Relaxed structures: Cmcm ScGe2(010) on P63/mmc Zr2InN(0001)

7 cells of ScGe2(010) on 11 of Zr2InN(0001), with [20-1] along [5-4-10]; the film is strained by +4.2% and −3.5% in the plane and −0.2% along its normal. The learned potential PET-MAD placed the film on the substrate, for up to three pairs of terminations. DFT then relaxed up to 6 Å on each side of the interface, with the rest of the substrate held and the rest of the film rigid, and the same atoms of each slab alone.

The interface (56 Ge, 22 In, 22 N, 28 Sc and 44 Zr atoms), relaxed in r2SCAN+rVV10:
172
Lattice="-1.6427 8.5357 0 -11.4988 -2.8452 0 0 0 40.32" pbc="T T F"
In -11.504 -0.96 6.566
In -8.218 -0.96 6.566
In -4.933 -0.96 6.566
In -9.861 1.886 6.566
In -6.575 1.886 6.566
In -3.29 1.886 6.566
In -11.504 4.731 6.566
In -8.218 4.731 6.566
In -4.933 4.731 6.566
In -1.647 4.731 6.566
In -3.29 7.576 6.566
Zr -9.859 -1.897 9.06
Zr -11.501 0.948 9.06
Zr -8.216 0.948 9.06
Zr -4.931 0.948 9.06
Zr -1.645 0.948 9.06
Zr -9.859 3.794 9.06
Zr -6.573 3.794 9.06
Zr -3.288 3.793 9.06
Zr -8.216 6.639 9.06
Zr -4.931 6.639 9.06
Zr -1.645 6.639 9.06
N -9.857 0 10.282
N -6.571 0 10.282
N -3.286 0 10.282
N 0 0 10.282
N -11.499 2.845 10.282
N -8.214 2.845 10.282
N -4.928 2.845 10.282
N -1.643 2.845 10.282
N -9.857 5.69 10.282
N -6.571 5.69 10.282
N -3.286 5.69 10.282
Zr -11.499 -0.948 11.553
Zr -8.213 -0.948 11.553
Zr -4.928 -0.948 11.553
Zr -9.856 1.897 11.553
Zr -6.571 1.897 11.553
Zr -3.285 1.897 11.553
Zr -11.499 4.742 11.553
Zr -8.213 4.742 11.553
Zr -4.928 4.742 11.553
Zr -1.643 4.742 11.553
Zr -3.285 7.587 11.553
In -9.856 -1.897 14.021
In -11.499 0.948 14.021
In -8.213 0.948 14.021
In -4.928 0.948 14.021
In -1.643 0.948 14.021
In -9.856 3.794 14.021
In -6.571 3.794 14.021
In -3.285 3.794 14.021
In -8.213 6.639 14.021
In -4.928 6.639 14.021
In -1.643 6.639 14.021
Zr -4.921 -0.973 16.488
Zr -11.514 -0.948 16.506
Zr -8.21 -0.939 16.485
Zr -9.863 1.903 16.48
Zr -6.576 1.881 16.48
Zr -3.277 1.858 16.502
Zr -8.206 4.737 16.477
Zr -4.917 4.713 16.476
Zr -1.653 4.742 16.498
Zr -11.516 4.761 16.475
Zr -3.305 7.587 16.497
N -11.504 -2.788 17.723
N -9.871 0.022 17.69
N -6.607 -0.03 17.721
N -4.91 2.808 17.713
N -1.602 2.824 17.718
N -11.506 2.871 17.684
N -8.233 2.861 17.722
N -9.844 5.722 17.667
N -6.572 5.664 17.704
N -3.286 5.67 17.735
N -3.272 -0.015 17.791
Zr -6.52 3.745 18.948
Zr -9.901 3.84 18.935
Zr -1.669 6.709 18.949
Zr -9.79 -1.84 18.988
Zr -4.968 0.886 18.962
Zr -11.48 1.019 19.029
Zr -8.268 0.978 19.018
Zr -3.258 3.733 18.975
Zr -8.186 6.601 19.027
Zr -4.942 6.581 18.991
Zr -1.62 0.968 19.131
Ge -4.795 -0.934 21.244
Ge -3.455 6.922 21.247
Ge -7.489 -0.529 21.287
Ge -10.17 -0.097 21.302
Ge -4.062 1.795 21.299
Ge -6.945 2.126 21.281
Ge -9.611 2.474 21.28
Ge -1.505 3.352 21.267
Ge -4.472 4.483 21.26
Ge -7.003 5.004 21.336
Ge -9.591 5.355 21.314
Ge -12.354 5.725 21.299
Ge -12.269 3.064 21.365
Ge -1.662 0.871 21.87
Sc -9.002 -1.583 23.484
Sc -5.882 0.54 23.474
Sc -11.275 1.615 23.475
Sc -5.269 5.866 23.484
Sc -8.276 3.743 23.559
Sc -2.872 2.555 23.681
Sc -2.119 7.745 23.663
Ge -8.587 1.064 24.345
Ge -5.59 3.185 24.327
Ge -10.929 4.293 24.335
Ge -2.52 5.16 24.342
Ge -7.939 6.42 24.346
Ge -11.649 -0.966 24.362
Ge -3.229 -0.097 24.358
Ge -4.741 -1.14 26.037
Ge -10.139 0.079 26.037
Ge -1.691 0.892 26.037
Ge -7.088 2.112 26.037
Ge -12.486 3.331 26.037
Ge -4.037 4.144 26.037
Ge -9.435 5.364 26.037
Sc -10.49 -2.563 26.692
Sc -7.44 -0.531 26.692
Sc -4.389 1.501 26.692
Sc -9.786 2.721 26.692
Sc -1.338 3.534 26.692
Sc -6.736 4.753 26.692
Sc -3.685 6.785 26.692
Ge -8.969 -1.545 28.932
Ge -11.663 -0.941 28.88
Ge -3.215 -0.128 28.88
Ge -5.919 0.487 28.932
Ge -8.613 1.092 28.88
Ge -11.316 1.706 28.932
Ge -2.868 2.519 28.932
Ge -5.562 3.124 28.88
Ge -8.265 3.739 28.932
Ge -10.959 4.343 28.88
Ge -2.511 5.156 28.88
Ge -5.214 5.771 28.932
Ge -7.909 6.376 28.88
Ge -2.164 7.803 28.932
Sc -4.742 -1.143 31.066
Sc -10.139 0.076 31.066
Sc -1.691 0.889 31.066
Sc -7.089 2.109 31.066
Sc -12.486 3.328 31.066
Sc -4.038 4.141 31.066
Sc -9.435 5.36 31.066
Ge -10.492 -2.564 31.862
Ge -7.441 -0.531 31.862
Ge -4.391 1.501 31.862
Ge -9.788 2.72 31.862
Ge -1.34 3.533 31.862
Ge -6.737 4.753 31.862
Ge -3.687 6.785 31.862
Ge -8.968 -1.548 33.709
Ge -5.917 0.484 33.709
Ge -11.315 1.703 33.709
Ge -2.867 2.516 33.709
Ge -8.264 3.736 33.709
Ge -5.213 5.768 33.709
Ge -2.163 7.8 33.709
Sc -11.667 -0.938 33.85
Sc -3.219 -0.125 33.85
Sc -8.616 1.095 33.85
Sc -5.565 3.127 33.85
Sc -10.963 4.346 33.85
Sc -2.515 5.159 33.85
Sc -7.912 6.379 33.85

The strained slab of Cmcm ScGe2(010) alone (56 Ge and 28 Sc atoms), relaxed in r2SCAN+rVV10:
84
Lattice="-1.6427 8.5357 0 -11.4988 -2.8452 0 0 0 25.6" pbc="T T F"
Ge -4.372 1.517 6.537
Ge -9.777 2.73 6.543
Ge -10.469 -2.547 6.558
Ge -4.726 -1.143 6.577
Ge -7.445 -0.529 6.552
Ge -10.137 0.088 6.582
Ge -1.714 0.919 6.566
Ge -7.098 2.131 6.559
Ge -12.477 3.336 6.571
Ge -1.317 3.543 6.559
Ge -4.054 4.168 6.59
Ge -6.705 4.768 6.57
Ge -9.463 5.393 6.583
Ge -3.692 6.787 6.555
Sc -8.963 -1.529 8.813
Sc -5.909 0.5 8.776
Sc -11.302 1.721 8.799
Sc -2.861 2.536 8.795
Sc -8.259 3.755 8.787
Sc -5.203 5.786 8.82
Sc -2.158 7.817 8.78
Ge -11.661 -0.922 9.447
Ge -3.211 -0.106 9.448
Ge -8.605 1.112 9.449
Ge -5.559 3.141 9.447
Ge -10.956 4.363 9.448
Ge -2.503 5.176 9.449
Ge -7.904 6.396 9.448
Ge -4.735 -1.126 11.187
Ge -10.132 0.094 11.187
Ge -1.684 0.907 11.187
Ge -7.082 2.126 11.187
Ge -12.479 3.345 11.187
Ge -4.031 4.158 11.187
Ge -9.428 5.378 11.187
Sc -10.484 -2.549 11.842
Sc -7.433 -0.517 11.842
Sc -4.383 1.516 11.842
Sc -9.78 2.735 11.842
Sc -1.332 3.548 11.842
Sc -6.729 4.767 11.842
Sc -3.678 6.8 11.842
Ge -11.657 -0.926 14.03
Ge -3.209 -0.113 14.03
Ge -8.606 1.106 14.03
Ge -5.556 3.138 14.03
Ge -10.953 4.358 14.03
Ge -2.505 5.17 14.03
Ge -7.902 6.39 14.03
Ge -8.963 -1.531 14.083
Ge -5.912 0.501 14.083
Ge -11.31 1.721 14.083
Ge -2.861 2.533 14.083
Ge -8.259 3.753 14.083
Ge -5.208 5.785 14.083
Ge -2.157 7.817 14.083
Sc -4.735 -1.129 16.217
Sc -10.133 0.091 16.217
Sc -1.685 0.904 16.217
Sc -7.082 2.123 16.217
Sc -12.48 3.342 16.217
Sc -4.032 4.155 16.217
Sc -9.429 5.375 16.217
Ge -10.486 -2.549 17.013
Ge -7.435 -0.517 17.013
Ge -4.384 1.515 17.013
Ge -9.782 2.735 17.013
Ge -1.334 3.548 17.013
Ge -6.731 4.767 17.013
Ge -3.68 6.799 17.013
Ge -8.962 -1.534 18.86
Ge -5.911 0.498 18.86
Ge -11.308 1.718 18.86
Ge -2.86 2.531 18.86
Ge -8.258 3.75 18.86
Ge -5.207 5.782 18.86
Ge -2.156 7.815 18.86
Sc -11.66 -0.923 19.001
Sc -3.212 -0.11 19.001
Sc -8.61 1.109 19.001
Sc -5.559 3.141 19.001
Sc -10.956 4.361 19.001
Sc -2.508 5.174 19.001
Sc -7.906 6.393 19.001

The interface (56 Ge, 22 In, 22 N, 28 Sc and 44 Zr atoms), relaxed in r2SCAN+rVV10:
172
Lattice="-1.6427 8.5357 0 -11.4988 -2.8452 0 0 0 40.96" pbc="T T F"
In -11.504 -0.96 6.604
In -8.218 -0.96 6.604
In -4.933 -0.96 6.604
In -9.861 1.886 6.604
In -6.575 1.886 6.604
In -3.29 1.886 6.604
In -11.504 4.731 6.604
In -8.218 4.731 6.604
In -4.933 4.731 6.604
In -1.647 4.731 6.604
In -3.29 7.576 6.604
Zr -9.859 -1.897 9.098
Zr -11.501 0.948 9.098
Zr -8.216 0.948 9.098
Zr -4.931 0.948 9.098
Zr -1.645 0.948 9.098
Zr -9.859 3.794 9.098
Zr -6.573 3.794 9.098
Zr -3.288 3.793 9.098
Zr -8.216 6.639 9.098
Zr -4.931 6.639 9.098
Zr -1.645 6.639 9.098
N -9.857 0 10.32
N -6.571 0 10.32
N -3.286 0 10.32
N 0 0 10.32
N -11.499 2.845 10.32
N -8.214 2.845 10.32
N -4.928 2.845 10.32
N -1.643 2.845 10.32
N -9.857 5.69 10.32
N -6.571 5.69 10.32
N -3.286 5.69 10.32
Zr -11.499 -0.948 11.591
Zr -8.213 -0.948 11.591
Zr -4.928 -0.948 11.591
Zr -9.856 1.897 11.591
Zr -6.571 1.897 11.591
Zr -3.285 1.897 11.591
Zr -11.499 4.742 11.591
Zr -8.213 4.742 11.591
Zr -4.928 4.742 11.591
Zr -1.643 4.742 11.591
Zr -3.285 7.587 11.591
In -9.856 -1.897 14.059
In -11.499 0.948 14.059
In -8.213 0.948 14.059
In -4.928 0.948 14.059
In -1.643 0.948 14.059
In -9.856 3.794 14.059
In -6.571 3.794 14.059
In -3.285 3.794 14.059
In -8.213 6.639 14.059
In -4.928 6.639 14.059
In -1.643 6.639 14.059
Zr -4.92 -0.971 16.501
Zr -8.229 -0.943 16.522
Zr -9.861 1.9 16.517
Zr -6.59 1.895 16.495
Zr -3.256 1.864 16.513
Zr -8.204 4.736 16.502
Zr -4.912 4.723 16.514
Zr -11.515 -0.959 16.566
Zr -11.546 4.756 16.553
Zr -1.637 4.76 16.555
Zr -3.273 7.581 16.594
N -9.858 0.047 17.749
N -6.62 -0.024 17.724
N -8.211 2.846 17.729
N -4.934 2.842 17.7
N -6.589 5.641 17.732
N -9.876 5.715 17.694
N -3.245 -0.03 17.794
N -0.018 0.002 17.835
N -1.633 2.812 17.758
N -11.525 2.883 17.764
N -3.256 5.678 17.803
Zr -4.957 0.899 18.849
Zr -9.852 3.834 18.907
Zr -11.532 0.999 19.005
Zr -6.546 3.716 19.029
Zr -3.286 3.736 18.979
Zr -4.975 6.545 19.003
Zr -8.26 6.611 19.003
Zr -9.838 -1.823 19.062
Zr -8.246 1.002 19.066
Zr -1.67 0.93 19.196
Zr -1.656 6.633 19.235
Ge -4.953 -0.813 20.895
Ge -4.657 4.599 21.119
Ge -10.032 5.446 21.107
Ge -10.24 0.117 21.177
Sc -10.295 2.774 21.725
Sc -4.811 1.885 21.753
Sc -1.758 3.748 21.798
Sc -11.094 -2.369 21.905
Sc -7.621 -0.522 21.852
Sc -7.256 5.156 21.852
Sc -3.996 7.074 21.945
Ge -7.541 2.335 21.979
Ge -2.193 1.179 22.407
Ge -1.391 6.338 22.39
Ge -4.649 -0.526 23.315
Ge -9.389 1.003 23.547
Ge -10.924 4.784 23.509
Ge -5.977 3.28 23.898
Ge -0.531 2.184 24.027
Ge -3.019 5.307 24.041
Ge -8.413 6.476 24.104
Sc -6.589 0.719 24.748
Sc -3.303 2.64 24.749
Sc -8.623 3.763 24.734
Sc -11.8 1.968 24.752
Sc -5.659 5.825 24.807
Sc -2.573 8.009 24.77
Sc -9.425 -1.39 24.854
Ge -10.976 -2.415 26.95
Ge -5.222 -0.997 26.897
Ge -7.925 -0.383 26.95
Ge -10.619 0.222 26.897
Ge -2.171 1.035 26.897
Ge -4.874 1.649 26.95
Ge -7.569 2.254 26.897
Ge -10.272 2.869 26.95
Ge -1.824 3.682 26.95
Ge -4.518 4.287 26.897
Ge -7.221 4.901 26.95
Ge -9.915 5.506 26.897
Ge -1.467 6.319 26.897
Ge -4.17 6.933 26.95
Sc -3.697 0.023 29.139
Sc -9.095 1.243 29.139
Sc -0.647 2.055 29.139
Sc -6.044 3.275 29.139
Sc -11.442 4.494 29.139
Sc -2.994 5.307 29.139
Sc -8.391 6.527 29.139
Ge -9.446 -1.4 29.79
Ge -6.395 0.632 29.79
Ge -11.793 1.851 29.79
Ge -3.345 2.664 29.79
Ge -8.742 3.884 29.79
Ge -5.691 5.916 29.79
Ge -2.641 7.948 29.79
Ge -10.973 -2.411 31.542
Ge -7.923 -0.379 31.542
Ge -4.872 1.653 31.542
Ge -10.269 2.873 31.542
Ge -1.821 3.685 31.542
Ge -7.219 4.905 31.542
Ge -4.168 6.937 31.542
Sc -5.225 -0.99 32.084
Sc -10.623 0.229 32.084
Sc -2.175 1.042 32.084
Sc -7.572 2.261 32.084
Sc -4.521 4.294 32.084
Sc -9.919 5.513 32.084
Sc -1.471 6.326 32.084
Ge -9.451 -1.385 34.359
Ge -3.7 0.033 34.383
Ge -6.4 0.647 34.359
Ge -9.097 1.252 34.383
Ge -11.797 1.867 34.359
Ge -0.649 2.065 34.383
Ge -3.349 2.68 34.359
Ge -6.047 3.285 34.383
Ge -8.747 3.899 34.359
Ge -11.444 4.504 34.383
Ge -2.996 5.317 34.383
Ge -5.696 5.931 34.359
Ge -8.393 6.537 34.383
Ge -2.645 7.964 34.359

The strained slab of Cmcm ScGe2(010) alone (56 Ge and 28 Sc atoms), relaxed in r2SCAN+rVV10:
84
Lattice="-1.6427 8.5357 0 -11.4988 -2.8452 0 0 0 25.6" pbc="T T F"
Sc -10.979 -2.437 6.637
Sc -7.928 -0.405 6.637
Sc -4.877 1.628 6.637
Sc -10.274 2.847 6.637
Sc -1.826 3.66 6.637
Sc -7.224 4.879 6.637
Sc -4.173 6.912 6.637
Ge -5.229 -1.014 6.849
Ge -10.626 0.205 6.849
Ge -2.178 1.018 6.849
Ge -7.576 2.237 6.849
Ge -4.525 4.27 6.849
Ge -9.922 5.489 6.849
Ge -1.474 6.302 6.849
Ge -3.704 0.002 8.697
Ge -9.101 1.221 8.697
Ge -0.653 2.034 8.697
Ge -6.05 3.253 8.697
Ge -11.448 4.473 8.697
Ge -3 5.286 8.697
Ge -8.397 6.505 8.697
Sc -9.453 -1.421 9.369
Sc -6.402 0.611 9.369
Sc -11.8 1.831 9.369
Sc -3.352 2.644 9.369
Sc -8.749 3.863 9.369
Sc -5.698 5.895 9.369
Sc -2.648 7.928 9.369
Ge -5.227 -1.017 11.516
Ge -10.624 0.202 11.516
Ge -2.176 1.015 11.516
Ge -7.573 2.235 11.516
Ge -4.523 4.267 11.516
Ge -9.92 5.486 11.516
Ge -1.472 6.299 11.516
Ge -10.981 -2.435 11.569
Ge -7.93 -0.402 11.569
Ge -4.879 1.63 11.569
Ge -10.277 2.849 11.569
Ge -1.829 3.662 11.569
Ge -7.226 4.882 11.569
Ge -4.175 6.914 11.569
Sc -3.702 0.004 13.758
Sc -9.1 1.223 13.758
Sc -0.652 2.036 13.758
Sc -6.049 3.255 13.758
Sc -11.447 4.475 13.758
Sc -2.998 5.288 13.758
Sc -8.396 6.507 13.758
Ge -9.451 -1.42 14.409
Ge -6.4 0.612 14.409
Ge -11.798 1.832 14.409
Ge -3.35 2.645 14.409
Ge -8.747 3.864 14.409
Ge -5.696 5.896 14.409
Ge -2.646 7.929 14.409
Ge -10.978 -2.431 16.16
Ge -7.927 -0.399 16.16
Ge -4.877 1.634 16.16
Ge -10.274 2.853 16.16
Ge -1.826 3.666 16.16
Ge -7.223 4.885 16.16
Ge -4.173 6.918 16.16
Sc -5.23 -1.01 16.703
Sc -10.628 0.209 16.703
Sc -2.179 1.022 16.703
Sc -7.577 2.242 16.703
Sc -4.526 4.274 16.703
Sc -9.924 5.494 16.703
Sc -1.475 6.306 16.703
Ge -9.456 -1.404 18.978
Ge -3.705 0.014 19.002
Ge -6.405 0.628 18.978
Ge -9.102 1.233 19.002
Ge -11.802 1.847 18.978
Ge -0.654 2.046 19.002
Ge -3.354 2.66 18.978
Ge -6.052 3.265 19.002
Ge -8.752 3.88 18.978
Ge -11.449 4.485 19.002
Ge -3.001 5.298 19.002
Ge -5.701 5.912 18.978
Ge -8.398 6.517 19.002
Ge -2.65 7.944 18.978
